Relaxed structures: amorphous Sb40Se36Te24

A learned potential made each cell by melting and quenching, and DFT then relaxed it at 0 K.

A cell of the glass, with its volume free (Sb40Se36Te24), relaxed in r2SCAN+rVV10:
100
Lattice="14.9099 0 0 0 14.9099 0 0 0 14.9099" pbc="T T T"
Se 9.918 8.029 0.167
Sb 0.45 1.983 0.528
Sb 0.799 5.534 0.477
Sb 9.639 12.969 0.492
Se 2.568 3.514 0.576
Te 6.591 9.57 0.65
Te 14.061 8.412 0.846
Se 9.798 0.727 0.856
Se 2.406 10.76 0.945
Sb 6.459 14.025 0.926
Te 14.416 13.451 1.341
Se 5.793 1.504 1.608
Se 3.232 7.25 1.641
Sb 2.891 13.21 1.76
Se 11.327 11.635 1.969
Sb 4.283 9.629 2.367
Sb 8.23 2.12 2.526
Se 14.478 4.763 2.575
Sb 9.409 9.438 3.053
Te 5.285 12.763 3.183
Sb 13.271 7.038 3.335
Sb 14.85 10.909 3.465
Sb 12.637 13.986 3.507
Te 11.134 3.116 3.858
Te 9.346 5.394 3.947
Sb 3.112 2.647 4.03
Se 14.697 0.739 4.149
Te 7.218 7.787 4.119
Se 8.634 11.663 4.205
Se 2.071 12.124 4.372
Te 8.133 0.394 4.751
Te 0.421 8.377 4.825
Se 5.345 3.682 4.89
Se 11.242 8.969 4.913
Se 13.26 12.111 5.196
Se 1.333 4.085 5.281
Sb 6.622 10.483 5.358
Te 3.485 0.465 5.798
Te 12.967 5.342 5.991
Sb 4.441 5.855 5.994
Sb 0.866 14.168 5.957
Sb 9.68 2.333 6.132
Sb 10.468 6.796 6.191
Te 3.712 9.132 6.626
Se 11.777 0.966 7.005
Te 5.824 12.917 7.161
Se 9.42 13.139 7.348
Sb 2.274 4.791 7.571
Te 8.106 9.456 7.612
Sb 14.5 7.085 7.733
Sb 3.342 11.709 7.789
Se 0.338 1.433 7.923
Se 6.204 6.014 7.905
Se 12.296 8.505 8.274
Sb 2.972 2.142 8.603
Te 5.995 2.567 8.705
Sb 12.803 3.352 8.711
Sb 5.579 8.453 8.724
Se 13.908 13.152 8.758
Se 10.528 4.607 8.893
Sb 10.916 14.441 9.069
Sb 8.047 11.857 9.166
Se 0.866 9.749 9.296
Se 9.034 1.326 9.656
Se 4.392 11.127 10.1
Se 10.447 11.054 10.096
Sb 6.158 0.171 10.224
Sb 14.84 0.249 10.196
Sb 11.464 6.902 10.177
Te 14.012 5.644 10.353
Sb 13.744 11.065 10.402
Te 3.405 7.002 10.666
Se 12.673 1.684 10.804
Se 3.606 14.594 10.847
Te 2.029 3.341 11.085
Sb 5.848 4.213 11.245
Se 8.233 5.248 11.255
Sb 2.496 9.709 11.3
Te 7.386 8.965 11.598
Sb 9.434 1.151 12.21
Se 12.305 8.919 12.284
Sb 9.727 10.539 12.518
Te 0.389 12.09 12.503
Te 6.663 1.74 12.686
Se 1.812 6.735 12.745
Se 7.736 12.59 12.706
Sb 3.287 1.449 12.75
Sb 10.491 3.781 12.869
Sb 5.811 10.897 13.118
Te 11.467 13.284 13.223
Se 1.154 0.254 13.672
Se 14.259 3.721 13.749
Sb 7.86 6.427 13.705
Sb 3.984 7.484 14.062
Te 5.302 5 14.249
Sb 12.081 7.124 14.158
Se 4.453 13.495 14.341
Sb 13.222 11.448 14.563
Se 8.863 4.234 14.811
Te 12.155 2.551 14.876

A cell of the glass, with its volume free (Sb40Se36Te24), relaxed in r2SCAN+rVV10:
100
Lattice="14.7524 0 0 0 14.7524 0 0 0 14.7524" pbc="T T T"
Sb 12.132 7.687 0.003
Te 3.489 3.683 0.222
Te 6.094 7.581 0.173
Te 1.895 14.412 0.346
Sb 3.24 7.719 0.725
Sb 0.798 4.242 0.831
Te 7.648 2.375 1.163
Sb 2.969 11.544 1.45
Se 6.994 11.023 1.635
Se 10.4 8.39 1.811
Se 11.261 11.827 1.833
Se 13.738 7.046 2.058
Sb 13.271 13.446 2.206
Te 11.214 1.138 2.277
Te 0.31 11.072 2.369
Sb 7.404 13.464 2.478
Sb 7.185 6.463 2.58
Sb 4.893 2.564 2.971
Te 4.739 14.267 3.027
Te 3.581 9.151 3.146
Se 2.382 2.272 3.636
Te 13.637 2.895 3.845
Te 4.804 5.535 3.839
Sb 11.854 7.496 3.823
Sb 8.996 1.883 4.135
Sb 6.928 8.985 4.14
Te 9.506 4.759 4.227
Sb 1.141 7.778 4.574
Se 9.381 9.592 4.59
Se 12.48 9.882 4.802
Te 12.262 13.327 4.997
Sb 0.827 4.491 5.213
Te 7.924 13.103 5.223
Se 6.237 2.177 5.307
Sb 0.183 10.435 5.272
Se 3.631 11.629 5.471
Se 1.125 14.245 5.653
Sb 11.62 3.906 5.987
Se 13.955 6.408 6.109
Sb 13.626 0.76 6.162
Sb 2.791 1.472 6.2
Sb 6.369 4.676 6.164
Se 10.404 1.668 6.394
Sb 5.39 13.421 6.642
Te 3.005 7.546 6.723
Te 6.608 8.142 6.858
Sb 8.734 10.158 7.161
Se 0.957 2.992 7.357
Se 4.326 4.327 7.728
Sb 3.279 10.415 7.727
Se 10.189 13.082 7.868
Se 10.817 8.767 7.963
Sb 9.373 6.4 8.206
Se 0.088 9.661 8.173
Sb 12.387 11.781 8.304
Se 5.535 11.61 8.528
Se 8.016 3.745 8.583
Sb 1.476 12.95 8.575
Se 11.415 4.869 8.708
Sb 0.728 7.197 8.709
Se 3.023 0.221 8.915
Te 6.979 0.132 9.073
Te 13.762 14.256 9.107
Sb 5.715 3.254 9.761
Se 8.212 10.519 10.184
Sb 6.581 8.367 10.332
Sb 9.254 13.655 10.29
Te 11.097 1.138 10.595
Sb 9.652 3.55 10.781
Se 1.835 4.266 10.807
Se 8.788 6.736 10.818
Te 13.034 7.237 10.843
Te 2.393 8.341 10.79
Sb 10.363 9.147 10.914
Se 11.991 11.421 10.888
Sb 4.605 13.715 10.892
Se 5.512 5.492 11.246
Te 1.892 12.299 11.425
Sb 14.229 9.679 11.56
Sb 14.233 4.466 11.976
Se 3.888 1.215 12.073
Se 7.645 2.279 12.069
Sb 3.05 5.976 12.341
Se 5.477 9.211 12.403
Sb 0.879 0.068 12.493
Se 9.707 9.387 13.556
Se 5.038 12.744 13.62
Sb 6.643 4.088 13.674
Se 0.319 6.182 13.746
Se 9.022 13.385 13.651
Te 13.093 14.135 13.716
Te 11.05 4.17 13.778
Sb 7.384 11.319 13.763
Se 14.345 2.592 13.97
Sb 11.269 11.733 13.972
Se 13.561 9.855 14.112
Te 8.872 5.809 14.18
Se 2.639 9.871 14.183
Sb 4.571 0.473 14.515
Sb 9.955 1.431 14.555

A cell of the glass, with its volume free (Sb40Se36Te24), relaxed in r2SCAN+rVV10:
100
Lattice="14.8554 0 0 0 14.8554 0 0 0 14.8554" pbc="T T T"
Se 1.267 7.072 0.162
Sb 6.433 3.027 0.293
Sb 14.489 4.045 0.318
Sb 4.657 12.197 0.556
Se 4.408 14.793 0.812
Te 7.787 5.398 1.149
Se 10.146 7.888 1.058
Se 14.124 9.595 1.426
Se 2.355 11.544 1.608
Te 8.084 1.227 1.749
Se 11.679 4.33 1.787
Sb 12.736 11.723 1.834
Te 4.181 3.431 2.048
Sb 1.021 0.034 2.203
Sb 9.266 10.323 2.447
Sb 11.784 7.199 2.863
Te 4.077 7.643 2.936
Sb 5.974 14.562 2.899
Se 13.449 14.605 3.143
Se 1.07 2.514 3.204
Sb 9.364 3.836 3.276
Sb 1.645 6.284 3.759
Te 9.643 12.97 3.833
Se 11.369 9.713 3.862
Se 5.872 10.905 4.215
Sb 4.77 1.912 4.295
Sb 13.584 2.102 4.332
Sb 3.22 9.896 4.423
Te 2.374 13.73 4.42
Se 9.83 6.307 4.481
Se 0.683 8.584 4.514
Te 6.782 3.777 4.887
Sb 7.616 9.288 5.212
Se 13.8 5.224 5.34
Se 10.56 2.438 5.388
Se 13.413 11.908 5.559
Te 2.871 5.081 5.97
Sb 2.144 1.056 6.205
Sb 10.831 11.889 6.156
Te 5.975 7.327 6.421
Se 6.792 14.392 6.519
Sb 11.247 5.152 6.629
Se 14.39 1.253 6.672
Sb 8.367 2.35 6.826
Sb 14.204 9.265 6.85
Sb 5.601 12.003 7.049
Te 3.928 9.021 7.11
Sb 0.406 4.604 7.383
Se 7.854 10.7 7.386
Se 1.316 10.925 7.498
Se 11.388 7.647 7.665
Te 11.25 14.304 7.717
Te 8.403 5.048 7.863
Sb 14.205 12.78 7.937
Se 4.969 2.803 8.02
Se 2.94 14.11 7.979
Te 0.48 7.176 8.754
Sb 5.944 0.173 8.946
Se 12.915 10.754 9.126
Te 12.454 3.928 9.16
Sb 5.356 5.093 9.375
Sb 2.725 2.339 9.464
Sb 8.634 8.175 9.581
Se 6.189 12.455 9.699
Sb 12.545 6.705 9.827
Sb 9.452 13.522 9.845
Se 8.215 0.938 10.123
Sb 0.33 10.149 10.442
Sb 9.172 4.048 10.577
Se 3.033 4.673 10.571
Sb 3.188 13.025 10.637
Te 5.97 8.144 10.665
Se 0.064 1.68 10.946
Te 9.694 10.214 11.248
Se 9.837 6.502 11.319
Te 0.389 12.874 11.279
Se 6.652 4.089 11.421
Te 3.897 0.751 11.636
Se 2.695 8.686 11.934
Te 11.452 13.968 11.87
Sb 12.501 2.434 12.094
Sb 7.023 10.765 12.276
Sb 0.801 6.969 12.416
Te 13.548 8.949 12.47
Se 4.113 11.718 12.942
Se 13.098 4.915 13.027
Sb 6.953 6.957 13.129
Sb 1.156 0.93 13.183
Te 9.584 2.654 13.366
Se 7.555 13.161 13.433
Te 2.061 3.496 13.858
Se 4.633 6.064 13.909
Sb 9.913 13.73 14.269
Sb 0.686 10.794 14.444
Sb 10.363 5.142 14.522
Sb 3.54 8.323 14.548
Se 6.978 9.256 14.479
Te 13.391 1.453 14.684
Se 14.039 12.884 14.694
Te 10.641 10.997 14.799

A cell of the glass, with its volume free (Sb40Se36Te24), relaxed in r2SCAN+rVV10:
100
Lattice="14.7709 0 0 0 14.7709 0 0 0 14.7709" pbc="T T T"
Se 13.606 3.196 0.029
Sb 5.59 11.992 0.063
Sb 12.771 6.797 0.179
Se 1.347 6.411 0.337
Sb 4.729 4.886 0.406
Se 0.451 14.205 0.561
Sb 6.774 1.389 0.719
Se 1.726 10.326 1.086
Sb 13.921 10.952 1.105
Se 2.408 2.682 1.251
Te 4.38 14.238 1.616
Te 11.339 4.702 1.678
Sb 9.841 13.634 1.741
Te 10.654 10.87 1.858
Sb 7.669 9.276 1.96
Se 6.978 11.79 2.271
Sb 1.463 8.104 2.433
Sb 0.16 2.605 2.48
Te 13.336 8.472 2.568
Se 11.896 0.305 2.655
Te 6.421 3.711 2.769
Te 5.039 8.19 2.886
Se 0.116 5.141 3.225
Te 9.996 6.403 3.382
Sb 10.298 2.135 3.625
Sb 3.867 11.161 3.728
Se 13.767 12.222 4.117
Se 6.896 0.046 4.342
Sb 4.79 1.95 4.347
Se 2.506 13.386 4.462
Se 8.323 9.131 4.695
Sb 6.798 7.059 4.829
Se 2.021 9.737 5.002
Se 9.853 12.848 4.969
Te 1.663 2.045 5.144
Se 3.049 5.966 5.403
Te 12.214 3.03 5.507
Sb 0.804 4.658 5.716
Sb 12.272 13.686 5.669
Sb 9.035 0.491 5.753
Se 5.527 11.298 5.803
Sb 0.892 11.953 5.916
Sb 10.89 5.476 5.959
Sb 11.778 9.996 5.994
Te 13.963 8.196 6.279
Sb 5.059 13.766 6.333
Te 8.499 4.043 6.677
Te 5.344 2.771 7.038
Te 5.826 7.927 7.383
Se 10.083 8.899 7.629
Se 12.578 11.877 7.597
Sb 3.83 5.838 7.87
Te 14.428 0.379 8.117
Sb 2.924 1.646 8.244
Se 13.159 5.33 8.417
Te 7.104 13.761 8.366
Sb 3.148 10.333 8.538
Se 3.216 13.1 8.482
Sb 7.391 10.934 8.749
Se 1.877 3.925 8.925
Sb 8.214 6.454 8.863
Sb 14.219 7.645 9.047
Sb 10.002 2.859 9.055
Se 2.109 7.556 9.183
Sb 12.076 14.61 9.569
Se 0.935 10.639 9.889
Sb 14.2 3.466 10.009
Se 6.259 5.358 10.11
Sb 10.762 9.397 10.097
Se 7.887 1.946 10.302
Te 9.489 11.898 10.397
Sb 0.955 13.237 10.365
Se 4.082 1.422 10.603
Se 10.009 5.009 10.581
Te 5.201 10.363 10.568
Sb 4.795 13.644 10.679
Se 8.508 8.322 10.766
Se 11.796 1.88 11.234
Te 13.104 12.858 11.566
Se 14.31 5.322 11.825
Sb 7.813 4.063 11.931
Se 0.782 1.489 12.06
Te 3.765 5.561 12.334
Sb 9.574 0.296 12.423
Te 2.807 12.576 12.647
Sb 6.045 7.766 12.901
Sb 2.102 7.729 12.986
Te 6.81 14.089 13.236
Te 13.422 9.739 13.399
Sb 1.049 3.85 13.516
Sb 13.578 0.618 13.603
Se 5.323 2.727 13.754
Sb 10.525 10.283 13.793
Se 7.41 9.953 13.883
Se 10.912 13.46 14.12
Sb 2.655 0.353 14.233
Se 4.085 8.917 14.201
Te 9.454 2.378 14.287
Te 10.158 7.544 14.399
Se 7.018 6.094 14.718

A cell of the glass, with its volume free (Sb40Se36Te24), relaxed in r2SCAN+rVV10:
100
Lattice="14.713 0 0 0 14.713 0 0 0 14.713" pbc="T T T"
Sb 9.475 1.316 0.04
Se 2.592 8.425 0.167
Se 1.14 11.879 0.153
Se 5.13 10.86 0.31
Te 11.819 14.447 0.62
Se 13.926 6.542 0.654
Se 6.004 0.095 0.944
Sb 5.908 5.587 1.011
Te 8.92 11.776 1.164
Se 10.239 6.183 1.563
Sb 11.549 8.53 1.605
Sb 2.144 5.035 1.709
Sb 1.094 9.825 1.698
Sb 6.971 9.788 1.811
Sb 13.728 1.895 1.988
Te 4.394 3.305 2.091
Te 1.223 0.07 2.279
Sb 12.551 4.942 2.295
Sb 4.375 12.677 2.816
Te 12.884 11.321 2.852
Se 8.491 0.471 3.302
Se 9.692 9.253 3.34
Sb 10.884 13.493 3.276
Sb 8.148 3.222 3.448
Te 3.084 7.064 3.544
Te 0.427 3.899 3.718
Te 2.395 10.921 4.045
Te 13.178 7.151 4.22
Se 6.448 11.723 4.17
Se 7.364 5.979 4.286
Sb 9.967 6.72 4.35
Sb 2.478 1.501 4.462
Te 10.701 3.627 4.649
Se 12.594 0.241 4.743
Sb 14.704 13.282 4.837
Se 4.458 14.474 4.752
Sb 11.757 10.18 5.244
Sb 4.076 5.106 5.277
Sb 7.323 0.124 5.591
Se 6.801 2.701 5.609
Se 9.82 11.926 5.666
Sb 5.247 9.999 5.87
Se 1.175 0.36 6.409
Se 1.809 8.36 6.741
Se 2.071 4.373 6.847
Te 13.063 5.997 6.794
Se 9.296 7.755 6.833
Sb 7.772 5.669 6.913
Te 13.811 11.421 6.982
Se 9.455 0.489 7.233
Te 3.681 11.858 7.29
Sb 13.264 2.337 7.432
Te 5.15 6.673 7.449
Sb 11.345 13.234 7.436
Sb 10.359 2.9 7.824
Te 7.256 10.078 7.906
Sb 0.916 6.359 8.107
Sb 4.731 3.517 8.448
Sb 1.862 10.025 8.818
Se 13.474 0.101 8.892
Se 6.973 13.715 9.116
Te 3.532 0.894 9.369
Se 7.056 2.892 9.453
Se 10.472 11.955 9.571
Sb 5.645 11.554 9.674
Te 11.211 5.468 9.816
Te 14.209 3.514 9.895
Te 13.561 8.931 10.039
Se 10.316 1.773 10.279
Se 3.61 4.805 10.427
Se 3.377 8.789 10.436
Sb 12.933 11.703 10.456
Sb 10.001 7.89 10.569
Te 7.208 7.011 10.708
Sb 6.047 0.68 10.896
Se 1.333 12.451 10.986
Sb 13.041 1.245 11.221
Sb 2.324 2.483 11.402
Sb 9.69 3.896 11.664
Te 7.864 10.874 11.726
Se 0.907 6.381 12.035
Sb 6.056 4.589 12.155
Se 4.592 13.283 12.335
Te 0.811 14.547 12.453
Sb 14.469 8.737 12.749
Se 8.746 14.608 12.733
Se 11.013 7.256 12.839
Sb 6.085 8.885 12.759
Sb 2.185 10.378 12.797
Se 4.287 2.361 13.153
Sb 13.722 5.077 13.183
Te 12.522 11.363 13.273
Se 11.198 3.034 13.642
Se 4.409 6.029 13.622
Sb 10.232 9.651 13.854
Sb 6.885 12.863 13.97
Sb 3.765 0.081 14.31
Te 0.472 2.79 14.337
Se 7.606 4.207 14.372
Se 7.716 8.007 14.596

A cell of the glass, with its volume free (Sb40Se36Te24), relaxed in r2SCAN+rVV10:
100
Lattice="14.9119 0 0 0 14.9119 0 0 0 14.9119" pbc="T T T"
Se 11.651 11.801 0.1
Sb 4.019 12.066 0.324
Se 6.386 9.777 0.428
Sb 0.756 14.255 0.365
Se 12.711 1.821 0.822
Sb 3.663 2.059 0.835
Se 11.042 5.107 0.825
Se 6.104 13.465 0.905
Se 9.923 8.645 0.991
Sb 13.467 4.288 1.304
Se 1.135 1.68 1.461
Te 2.532 8.138 1.574
Te 7.204 5.845 1.668
Te 3.257 4.574 2.141
Te 13.219 8.511 2.196
Sb 0.706 10.246 2.185
Sb 10.759 14.775 2.275
Se 8.927 1.788 2.417
Te 2.296 13.069 2.419
Sb 5.499 8.517 2.598
Te 13.375 12.712 2.951
Te 5.123 1.068 3.091
Sb 11.231 10.788 3.11
Te 8.91 12.806 3.285
Sb 9.255 6.714 3.435
Sb 5.25 4.118 4.15
Te 8.038 9.136 4.205
Te 4.217 10.585 4.174
Sb 0.427 5.907 4.324
Se 14.759 3.388 4.479
Se 11.708 0.539 4.627
Sb 2.743 1.292 4.677
Sb 5.68 12.938 4.669
Sb 9.915 2.446 4.785
Se 4.521 6.621 4.855
Te 12.758 6.833 5.27
Se 0.484 10.093 5.394
Se 8.194 5.289 5.525
Se 11.498 10.689 5.831
Sb 13.69 12.081 5.766
Sb 9.428 13.654 6.002
Se 8.148 1.018 6.073
Te 3.288 13.722 6.091
Se 3.861 3.096 6.193
Sb 6.579 7.212 6.335
Se 0.047 0.65 6.672
Se 7.178 12.409 6.779
Te 1.493 6.568 6.879
Sb 14.433 3.169 7.044
Sb 14.29 8.425 7.088
Se 11.847 2.953 7.417
Sb 10.996 5.471 7.493
Te 9.216 8.416 8.003
Sb 4.844 10.244 8.155
Sb 5.1 14.878 8.243
Se 11.944 14.354 8.449
Se 5.727 5.878 8.499
Se 0.206 12.145 8.503
Se 2.46 9.373 8.922
Sb 14.501 14.632 9.182
Se 12.726 6.355 9.326
Te 9.131 4.351 9.505
Se 4.548 12.566 9.477
Sb 11.579 8.741 9.595
Te 2.876 0.542 9.932
Sb 7.638 6.94 9.948
Sb 2.015 3.346 9.958
Se 6.119 9.399 10.241
Sb 7.371 12.358 10.205
Te 7.472 0.293 10.265
Se 14.387 2.856 10.291
Sb 1.479 11.231 10.621
Sb 3.841 7.615 10.884
Sb 10.983 14.535 10.853
Te 10.242 11.747 11.184
Se 1.469 6.278 11.275
Se 14.494 9.639 11.311
Sb 10.887 5.219 11.564
Te 10.153 8.08 11.927
Se 11.479 2.444 12.342
Te 13.426 14.04 12.265
Sb 6.503 3.777 12.39
Te 2.829 2.819 12.582
Se 6.444 11.977 12.588
Se 3.308 9.493 12.672
Sb 13.987 1.977 12.819
Te 5.171 6.206 13.249
Se 8.802 4.829 13.271
Te 2.905 13.98 13.415
Sb 6.526 14.591 13.424
Sb 0.947 8.722 13.472
Te 14.067 5.168 13.63
Sb 2.083 5.368 13.64
Sb 9.166 11.82 13.892
Se 9.153 14.416 14.025
Sb 7.806 7.775 14.507
Se 6.558 2.441 14.551
Sb 12.143 9.247 14.577
Se 0.26 10.98 14.581
Sb 10.302 2.778 14.812
